Relaxed structures: Fm-3m Li2O(111) on I-42d CuInS2(101)

8 cells of Li2O(111) on 2 of CuInS2(101), with [1-21] along [010]; the film is strained by −1.7% and −4.0% in the plane and +1.6% along its normal. The learned potential PET-MAD placed the film on the substrate, for up to three pairs of terminations. DFT then relaxed up to 6 Å on each side of the interface, with the rest of the substrate held and the rest of the film rigid, and the same atoms of each slab alone.

The interface (20 Cu, 20 In, 112 Li, 56 O and 40 S atoms), relaxed in r2SCAN+rVV10:
248
Lattice="5.4971 0 0 0 12.3887 0 0 0 56" pbc="T T F"
S 1.353 5.666 6.54
S 4.101 11.86 6.54
S 4.359 3.288 7.741
S 1.611 9.483 7.741
In 3.139 1.217 7.825
In 0.39 7.411 7.825
In 2.766 5.019 8.405
In 0.017 11.214 8.405
S 1.266 0.827 9.322
S 4.014 7.021 9.322
Cu 5.394 2.672 9.68
Cu 2.646 8.867 9.68
S 1.237 4.461 10.325
S 3.985 10.655 10.325
Cu 2.767 0.115 10.927
Cu 0.018 6.309 10.927
S 4.109 1.922 11.436
S 1.361 8.117 11.436
In 2.748 3.852 12.184
In 0 10.046 12.184
S 4.282 5.705 12.8
S 1.534 11.899 12.8
In 0 1.364 13.416
In 2.748 7.559 13.416
S 1.374 3.289 14.175
S 4.123 9.483 14.175
Cu 0 5.071 14.647
Cu 2.748 11.266 14.647
S 3.963 0.73 15.263
S 1.215 6.925 15.263
Cu 2.748 2.584 15.879
Cu 0 8.778 15.879
S 4.123 4.367 16.352
S 1.374 10.561 16.352
In 0 0.097 17.11
In 2.748 6.291 17.11
S 1.534 1.95 17.726
S 4.282 8.144 17.726
In 0 3.803 18.342
In 2.748 9.998 18.342
S 1.374 5.728 19.101
S 4.123 11.922 19.101
Cu 2.748 1.316 19.574
Cu 0 7.51 19.574
S 3.963 3.17 20.189
S 1.215 9.364 20.189
Cu 2.748 5.023 20.805
Cu 0 11.217 20.805
S 1.374 0.611 21.278
S 4.123 6.806 21.278
In 0 2.536 22.037
In 2.748 8.73 22.037
S 1.534 4.389 22.653
S 4.282 10.584 22.653
In 2.748 0.048 23.268
In 0 6.243 23.268
S 4.123 1.972 24.027
S 1.374 8.167 24.027
Cu 2.748 3.755 24.5
Cu 0 9.95 24.5
S 3.963 5.609 25.116
S 1.215 11.803 25.116
Cu 0.053 1.296 25.686
Cu 2.729 7.452 25.744
S 1.367 3.093 26.195
S 4.142 9.216 26.177
In 2.75 11.103 26.929
In 5.451 4.959 27.006
S 4.176 0.678 27.412
S 1.507 6.801 27.588
In 2.704 2.518 28.205
In 5.44 8.64 28.239
Cu 0.235 0.181 28.828
S 1.31 10.631 28.908
S 4.165 4.369 29.127
Cu 3.156 6.381 29.059
S 1.39 1.636 30.013
S 3.87 8.251 30.025
Cu 5.305 3.114 30.569
Cu 2.61 10.132 30.599
Li 1.638 12.248 31.977
Li 4.35 1.167 32.095
Li 1.832 2.792 32.105
Li 4.619 10.491 32.09
Li 4.276 4.55 32.17
Li 1.646 5.928 32.212
Li 4.438 7.443 32.184
Li 1.546 8.78 32.217
O 2.614 10.522 32.5
O 5.28 2.853 32.574
O 5.346 12.096 32.838
O 2.604 1.244 32.945
O 2.553 4.367 32.902
O 5.302 5.913 32.937
O 2.542 7.436 32.98
O 5.355 9.002 32.978
Li 3.488 12.043 33.448
Li 0.752 1.274 33.469
Li 3.519 2.817 33.504
Li 0.718 4.343 33.452
Li 3.505 8.994 33.478
Li 0.818 10.571 33.475
Li 3.468 5.941 33.612
Li 0.714 7.415 33.648
Li 2.582 1.244 34.843
Li 5.317 12.096 34.825
Li 5.311 2.811 34.946
Li 2.544 4.348 34.862
Li 5.307 5.873 34.899
Li 2.562 7.468 34.908
Li 5.319 9.021 34.88
Li 2.578 10.537 35.002
O 0.724 1.267 35.524
O 3.5 2.8 35.543
O 0.724 4.33 35.548
O 0.766 10.563 35.542
O 3.486 12.073 35.534
O 3.473 5.898 35.585
O 0.724 7.446 35.6
O 3.481 9.019 35.561
Li 4.396 1.236 36.212
Li 1.669 2.796 36.214
Li 4.383 4.358 36.236
Li 1.649 5.894 36.23
Li 4.402 7.451 36.228
Li 1.639 8.984 36.245
Li 4.432 10.555 36.228
Li 1.641 12.122 36.214
Li 0.724 1.255 37.56
Li 3.472 2.803 37.56
Li 0.724 4.352 37.56
Li 3.472 5.9 37.56
Li 0.724 7.449 37.56
Li 3.472 8.998 37.56
Li 0.724 10.546 37.56
Li 3.472 12.095 37.56
O 4.391 1.254 38.231
O 1.642 2.802 38.231
O 4.391 4.351 38.231
O 1.642 5.899 38.231
O 4.391 7.448 38.231
O 1.642 8.997 38.231
O 4.391 10.545 38.231
O 1.642 12.094 38.231
Li 2.563 1.254 38.904
Li 5.311 2.803 38.904
Li 2.563 4.351 38.904
Li 5.311 5.9 38.904
Li 2.563 7.448 38.904
Li 5.311 8.997 38.904
Li 2.563 10.546 38.904
Li 5.311 12.094 38.904
Li 4.389 1.255 40.236
Li 1.64 2.803 40.236
Li 4.389 4.352 40.236
Li 1.64 5.9 40.236
Li 4.389 7.449 40.236
Li 1.64 8.998 40.236
Li 4.389 10.546 40.236
Li 1.64 12.095 40.236
O 2.559 1.254 40.907
O 5.307 2.802 40.907
O 2.559 4.351 40.907
O 5.307 5.899 40.907
O 2.559 7.448 40.907
O 5.307 8.997 40.907
O 2.559 10.545 40.907
O 5.307 12.094 40.907
Li 0.73 1.254 41.581
Li 3.479 2.803 41.581
Li 0.73 4.351 41.581
Li 3.479 5.9 41.581
Li 0.73 7.448 41.581
Li 3.479 8.997 41.581
Li 0.73 10.546 41.581
Li 3.479 12.094 41.581
Li 2.556 1.255 42.912
Li 5.305 2.803 42.912
Li 2.556 4.352 42.912
Li 5.305 5.9 42.912
Li 2.556 7.449 42.912
Li 5.305 8.998 42.912
Li 2.556 10.546 42.912
Li 5.305 12.095 42.912
O 0.726 1.254 43.583
O 3.475 2.802 43.583
O 0.726 4.351 43.583
O 3.475 5.899 43.583
O 0.726 7.448 43.583
O 3.475 8.997 43.583
O 0.726 10.545 43.583
O 3.475 12.094 43.583
Li 4.395 1.254 44.257
Li 1.647 2.803 44.257
Li 4.395 4.351 44.257
Li 1.647 5.9 44.257
Li 4.395 7.448 44.257
Li 1.647 8.997 44.257
Li 4.395 10.546 44.257
Li 1.647 12.094 44.257
Li 0.719 1.253 45.569
Li 3.467 2.802 45.569
Li 0.719 4.351 45.569
Li 3.467 5.899 45.569
Li 0.719 7.448 45.569
Li 3.467 8.996 45.569
Li 0.719 10.545 45.569
Li 3.467 12.094 45.569
O 4.383 1.253 46.226
O 1.634 2.802 46.226
O 4.383 4.35 46.226
O 1.634 5.899 46.226
O 4.383 7.448 46.226
O 1.634 8.996 46.226
O 4.383 10.545 46.226
O 1.634 12.093 46.226
Li 2.555 1.253 46.899
Li 5.304 2.801 46.899
Li 2.555 4.35 46.899
Li 5.304 5.898 46.899
Li 2.555 7.447 46.899
Li 5.304 8.996 46.899
Li 2.555 10.544 46.899
Li 5.304 12.093 46.899
Li 4.374 1.255 48.222
Li 1.626 2.803 48.222
Li 4.374 4.352 48.222
Li 1.626 5.9 48.222
Li 4.374 7.449 48.222
Li 1.626 8.998 48.222
Li 4.374 10.546 48.222
Li 1.626 12.095 48.222
O 2.544 1.254 48.893
O 5.292 2.803 48.893
O 2.544 4.352 48.893
O 5.292 5.9 48.893
O 2.544 7.449 48.893
O 5.292 8.997 48.893
O 2.544 10.546 48.893
O 5.292 12.095 48.893
Li 0.71 1.253 49.543
Li 3.458 2.802 49.543
Li 0.71 4.351 49.543
Li 3.458 5.899 49.543
Li 0.71 7.448 49.543
Li 3.458 8.996 49.543
Li 0.71 10.545 49.543
Li 3.458 12.094 49.543

The strained slab of Fm-3m Li2O(111) alone (112 Li and 56 O atoms), relaxed in r2SCAN+rVV10:
168
Lattice="5.4971 0 0 0 12.3887 0 0 0 30.72" pbc="T T F"
Li 4.41 1.248 6.696
Li 1.661 2.796 6.696
Li 4.41 4.345 6.696
Li 1.661 5.894 6.696
Li 4.41 7.442 6.696
Li 1.661 8.991 6.696
Li 4.41 10.54 6.696
Li 1.661 12.089 6.696
O 2.575 1.248 7.346
O 5.323 2.797 7.345
O 2.575 4.345 7.345
O 5.323 5.894 7.345
O 2.575 7.442 7.345
O 5.323 8.991 7.345
O 2.575 10.54 7.345
O 5.323 12.088 7.345
Li 0.743 1.248 8.022
Li 3.492 2.797 8.021
Li 0.743 4.345 8.02
Li 3.492 5.894 8.021
Li 0.743 7.443 8.022
Li 3.492 8.991 8.021
Li 0.744 10.54 8.021
Li 3.492 12.088 8.021
Li 5.313 5.893 9.35
Li 2.565 7.443 9.349
Li 5.312 8.991 9.35
Li 2.564 1.248 9.35
Li 5.313 2.797 9.35
Li 2.564 4.345 9.35
Li 2.564 10.539 9.351
Li 5.312 12.088 9.35
O 0.733 1.248 10.021
O 3.482 2.797 10.021
O 0.733 4.345 10.021
O 3.482 5.894 10.021
O 0.733 7.442 10.02
O 3.482 8.991 10.021
O 0.733 10.54 10.021
O 3.482 12.088 10.021
Li 4.399 1.248 10.692
Li 1.651 2.797 10.692
Li 4.399 4.346 10.692
Li 1.651 5.894 10.692
Li 4.4 7.442 10.692
Li 1.651 8.991 10.692
Li 4.4 10.54 10.693
Li 1.651 12.088 10.692
Li 0.724 1.248 12.013
Li 3.472 2.797 12.013
Li 0.724 4.346 12.013
Li 3.472 5.894 12.013
Li 0.724 7.443 12.013
Li 3.472 8.991 12.013
Li 0.724 10.54 12.013
Li 3.472 12.089 12.013
O 4.391 1.248 12.684
O 1.642 2.796 12.684
O 4.391 4.345 12.684
O 1.642 5.893 12.684
O 4.391 7.442 12.684
O 1.642 8.991 12.684
O 4.391 10.539 12.684
O 1.642 12.088 12.684
Li 2.562 1.248 13.358
Li 5.311 2.796 13.358
Li 2.562 4.345 13.358
Li 5.311 5.894 13.358
Li 2.562 7.442 13.358
Li 5.311 8.991 13.358
Li 2.562 10.539 13.358
Li 5.311 12.088 13.358
Li 4.388 1.248 14.689
Li 1.64 2.797 14.689
Li 4.388 4.346 14.689
Li 1.64 5.894 14.689
Li 4.388 7.443 14.689
Li 1.64 8.991 14.689
Li 4.388 10.54 14.689
Li 1.64 12.089 14.689
O 2.558 1.248 15.36
O 5.307 2.796 15.36
O 2.558 4.345 15.36
O 5.307 5.893 15.36
O 2.558 7.442 15.36
O 5.307 8.991 15.36
O 2.558 10.539 15.36
O 5.307 12.088 15.36
Li 0.73 1.248 16.034
Li 3.478 2.796 16.034
Li 0.73 4.345 16.034
Li 3.478 5.894 16.034
Li 0.73 7.442 16.034
Li 3.478 8.991 16.034
Li 0.73 10.539 16.034
Li 3.478 12.088 16.034
Li 2.556 1.248 17.366
Li 5.304 2.797 17.366
Li 2.556 4.346 17.366
Li 5.304 5.894 17.366
Li 2.556 7.443 17.366
Li 5.304 8.991 17.366
Li 2.556 10.54 17.366
Li 5.304 12.089 17.366
O 0.726 1.248 18.037
O 3.474 2.796 18.037
O 0.726 4.345 18.037
O 3.474 5.893 18.037
O 0.726 7.442 18.037
O 3.474 8.991 18.037
O 0.726 10.539 18.037
O 3.474 12.088 18.037
Li 4.395 1.248 18.71
Li 1.646 2.796 18.71
Li 4.395 4.345 18.71
Li 1.646 5.894 18.71
Li 4.395 7.442 18.71
Li 1.646 8.991 18.71
Li 4.395 10.539 18.71
Li 1.646 12.088 18.71
Li 0.718 1.247 20.022
Li 3.467 2.796 20.022
Li 0.718 4.344 20.022
Li 3.467 5.893 20.022
Li 0.718 7.442 20.022
Li 3.467 8.99 20.022
Li 0.718 10.539 20.022
Li 3.467 12.087 20.022
O 4.382 1.247 20.679
O 1.634 2.796 20.679
O 4.382 4.344 20.679
O 1.634 5.893 20.679
O 4.382 7.441 20.679
O 1.634 8.99 20.679
O 4.382 10.539 20.679
O 1.634 12.087 20.679
Li 2.555 1.247 21.352
Li 5.303 2.795 21.352
Li 2.555 4.344 21.352
Li 5.303 5.892 21.352
Li 2.555 7.441 21.352
Li 5.303 8.989 21.352
Li 2.555 10.538 21.352
Li 5.303 12.087 21.352
Li 4.374 1.248 22.675
Li 1.625 2.797 22.675
Li 4.374 4.346 22.675
Li 1.625 5.894 22.675
Li 4.374 7.443 22.675
Li 1.625 8.992 22.675
Li 4.374 10.54 22.675
Li 1.625 12.089 22.675
O 2.543 1.248 23.346
O 5.292 2.797 23.346
O 2.543 4.346 23.346
O 5.292 5.894 23.346
O 2.543 7.443 23.346
O 5.292 8.991 23.346
O 2.543 10.54 23.346
O 5.292 12.088 23.346
Li 0.71 1.247 23.996
Li 3.458 2.796 23.996
Li 0.71 4.345 23.996
Li 3.458 5.893 23.996
Li 0.71 7.442 23.996
Li 3.458 8.99 23.996
Li 0.71 10.539 23.996
Li 3.458 12.087 23.996

The interface (20 Cu, 20 In, 112 Li, 56 O and 40 S atoms), relaxed in r2SCAN+rVV10:
248
Lattice="5.4971 0 0 0 12.3887 0 0 0 57.6" pbc="T T F"
S 1.465 2.058 7.221
S 4.213 8.253 7.221
Cu 5.491 0.662 7.858
Cu 2.743 6.857 7.858
Cu 0.31 3.42 8.509
Cu 3.058 9.614 8.509
S 1.242 5.568 8.688
S 3.99 11.762 8.688
In 2.645 1.441 9.269
In 5.393 7.635 9.269
S 4.224 3.237 10.053
S 1.476 9.432 10.053
In 2.75 5.154 10.637
In 0.001 11.348 10.637
S 1.394 0.859 11.377
S 4.143 7.053 11.377
Cu 0.013 2.629 11.86
Cu 2.761 8.823 11.86
S 1.215 4.486 12.471
S 3.963 10.68 12.471
Cu 2.748 0.145 13.087
Cu 0 6.339 13.087
S 4.123 1.927 13.56
S 1.374 8.122 13.56
In 2.748 3.852 14.319
In 0 10.046 14.319
S 4.282 5.705 14.934
S 1.534 11.899 14.934
In 0 1.364 15.55
In 2.748 7.559 15.55
S 1.374 3.289 16.309
S 4.123 9.483 16.309
Cu 0 5.071 16.782
Cu 2.748 11.266 16.782
S 3.963 0.73 17.397
S 1.215 6.925 17.397
Cu 2.748 2.584 18.013
Cu 0 8.778 18.013
S 4.123 4.367 18.486
S 1.374 10.561 18.486
In 0 0.097 19.245
In 2.748 6.291 19.245
S 1.534 1.95 19.861
S 4.282 8.144 19.861
In 0 3.803 20.476
In 2.748 9.998 20.476
S 1.374 5.728 21.235
S 4.123 11.922 21.235
Cu 2.748 1.316 21.708
Cu 0 7.51 21.708
S 3.963 3.17 22.324
S 1.215 9.364 22.324
Cu 2.748 5.023 22.939
Cu 0 11.217 22.939
S 1.374 0.611 23.412
S 4.123 6.806 23.412
In 0 2.536 24.171
In 2.748 8.73 24.171
S 1.534 4.389 24.787
S 4.282 10.584 24.787
In 2.748 0.048 25.403
In 0 6.243 25.403
S 4.128 1.953 26.164
S 1.389 8.147 26.18
Cu 2.773 3.762 26.641
Cu 5.461 9.902 26.68
S 1.215 11.774 27.219
S 3.981 5.609 27.267
Cu 5.395 1.148 27.947
Cu 2.696 7.431 27.936
S 1.243 3.032 28.211
S 4.172 9.132 28.435
In 2.739 11.052 29.048
In 0.124 5.121 29.091
In 3.208 2.56 29.527
S 4.301 0.447 29.837
S 1.617 6.857 29.89
In 5.46 8.627 30.559
S 4.281 4.186 30.92
S 1.297 10.701 30.943
O 4.916 8.141 32.498
Li 2.955 8.064 32.75
Li 0.389 6.402 32.813
Li 0.346 0.263 32.993
Li 0.3 3.391 32.998
Li 3.075 4.933 32.954
Li 0.452 9.765 33.02
Li 3.003 11.154 32.961
Li 3.114 1.843 33.094
O 2.188 0.3 33.801
O 4.926 1.846 33.788
O 2.176 3.409 33.754
O 4.952 5.021 33.826
O 2.18 6.519 33.754
O 4.939 11.114 33.84
O 2.183 9.561 33.876
Li 4.018 0.28 34.415
Li 1.244 1.846 34.39
Li 4.013 3.421 34.413
Li 1.264 4.947 34.392
Li 3.918 6.399 34.414
Li 3.932 9.699 34.415
Li 1.433 8.024 34.459
Li 1.279 11.179 34.488
Li 2.207 0.332 35.777
Li 4.94 1.846 35.758
Li 2.187 3.383 35.753
Li 4.965 4.934 35.77
Li 2.17 6.454 35.791
Li 2.179 9.614 35.807
Li 4.949 11.159 35.788
Li 4.942 8.043 36.047
O 4.016 6.514 36.441
O 4.03 0.297 36.486
O 1.28 1.853 36.475
O 4.029 3.407 36.467
O 1.284 4.945 36.481
O 1.248 8.031 36.457
O 4.027 9.569 36.46
O 1.284 11.143 36.497
Li 0.363 0.316 37.135
Li 3.113 1.855 37.131
Li 0.361 3.383 37.128
Li 3.109 4.921 37.127
Li 3.056 8.038 37.141
Li 3.108 11.161 37.136
Li 0.37 6.439 37.156
Li 0.372 9.642 37.158
Li 4.035 0.3 38.473
Li 1.286 1.848 38.473
Li 4.035 3.397 38.473
Li 1.286 4.945 38.473
Li 4.035 6.494 38.473
Li 1.286 8.043 38.473
Li 4.035 9.591 38.473
Li 1.286 11.14 38.473
O 0.368 0.299 39.144
O 3.116 1.847 39.144
O 0.368 3.396 39.144
O 3.116 4.944 39.144
O 0.368 6.493 39.144
O 3.116 8.042 39.144
O 0.368 9.59 39.144
O 3.116 11.139 39.144
Li 2.196 0.299 39.818
Li 4.945 1.848 39.818
Li 2.196 3.396 39.818
Li 4.945 4.945 39.818
Li 2.196 6.493 39.818
Li 4.945 8.042 39.818
Li 2.196 9.591 39.818
Li 4.945 11.139 39.818
Li 0.37 0.3 41.149
Li 3.119 1.848 41.149
Li 0.37 3.397 41.149
Li 3.119 4.945 41.149
Li 0.37 6.494 41.149
Li 3.119 8.043 41.149
Li 0.37 9.591 41.149
Li 3.119 11.14 41.149
O 2.2 0.299 41.821
O 4.949 1.847 41.821
O 2.2 3.396 41.821
O 4.949 4.944 41.821
O 2.2 6.493 41.821
O 4.949 8.042 41.821
O 2.2 9.59 41.821
O 4.949 11.139 41.821
Li 4.029 0.299 42.494
Li 1.28 1.848 42.494
Li 4.029 3.396 42.494
Li 1.28 4.945 42.494
Li 4.029 6.493 42.494
Li 1.28 8.042 42.494
Li 4.029 9.591 42.494
Li 1.28 11.139 42.494
Li 2.203 0.3 43.826
Li 4.951 1.848 43.826
Li 2.203 3.397 43.826
Li 4.951 4.945 43.826
Li 2.203 6.494 43.826
Li 4.951 8.043 43.826
Li 2.203 9.591 43.826
Li 4.951 11.14 43.826
O 4.033 0.299 44.497
O 1.284 1.847 44.497
O 4.033 3.396 44.497
O 1.284 4.944 44.497
O 4.033 6.493 44.497
O 1.284 8.042 44.497
O 4.033 9.59 44.497
O 1.284 11.139 44.497
Li 0.364 0.299 45.17
Li 3.112 1.848 45.17
Li 0.364 3.396 45.17
Li 3.112 4.945 45.17
Li 0.364 6.493 45.17
Li 3.112 8.042 45.17
Li 0.364 9.591 45.17
Li 3.112 11.139 45.17
Li 4.04 0.298 46.482
Li 1.292 1.847 46.482
Li 4.04 3.395 46.482
Li 1.292 4.944 46.482
Li 4.04 6.493 46.482
Li 1.292 8.041 46.482
Li 4.04 9.59 46.482
Li 1.292 11.139 46.482
O 0.376 0.298 47.139
O 3.125 1.847 47.139
O 0.376 3.395 47.139
O 3.125 4.944 47.139
O 0.376 6.493 47.139
O 3.125 8.041 47.139
O 0.376 9.59 47.139
O 3.125 11.138 47.139
Li 2.204 0.298 47.812
Li 4.952 1.846 47.812
Li 2.204 3.395 47.812
Li 4.952 4.943 47.812
Li 2.204 6.492 47.812
Li 4.952 8.041 47.812
Li 2.204 9.589 47.812
Li 4.952 11.138 47.812
Li 0.385 0.3 49.135
Li 3.133 1.848 49.135
Li 0.385 3.397 49.135
Li 3.133 4.945 49.135
Li 0.385 6.494 49.135
Li 3.133 8.043 49.135
Li 0.385 9.591 49.135
Li 3.133 11.14 49.135
O 2.215 0.299 49.806
O 4.964 1.848 49.806
O 2.215 3.397 49.806
O 4.964 4.945 49.806
O 2.215 6.494 49.806
O 4.964 8.042 49.806
O 2.215 9.591 49.806
O 4.964 11.14 49.806
Li 4.049 0.298 50.456
Li 1.3 1.847 50.456
Li 4.049 3.396 50.456
Li 1.3 4.944 50.456
Li 4.049 6.493 50.456
Li 1.3 8.041 50.456
Li 4.049 9.59 50.456
Li 1.3 11.139 50.456
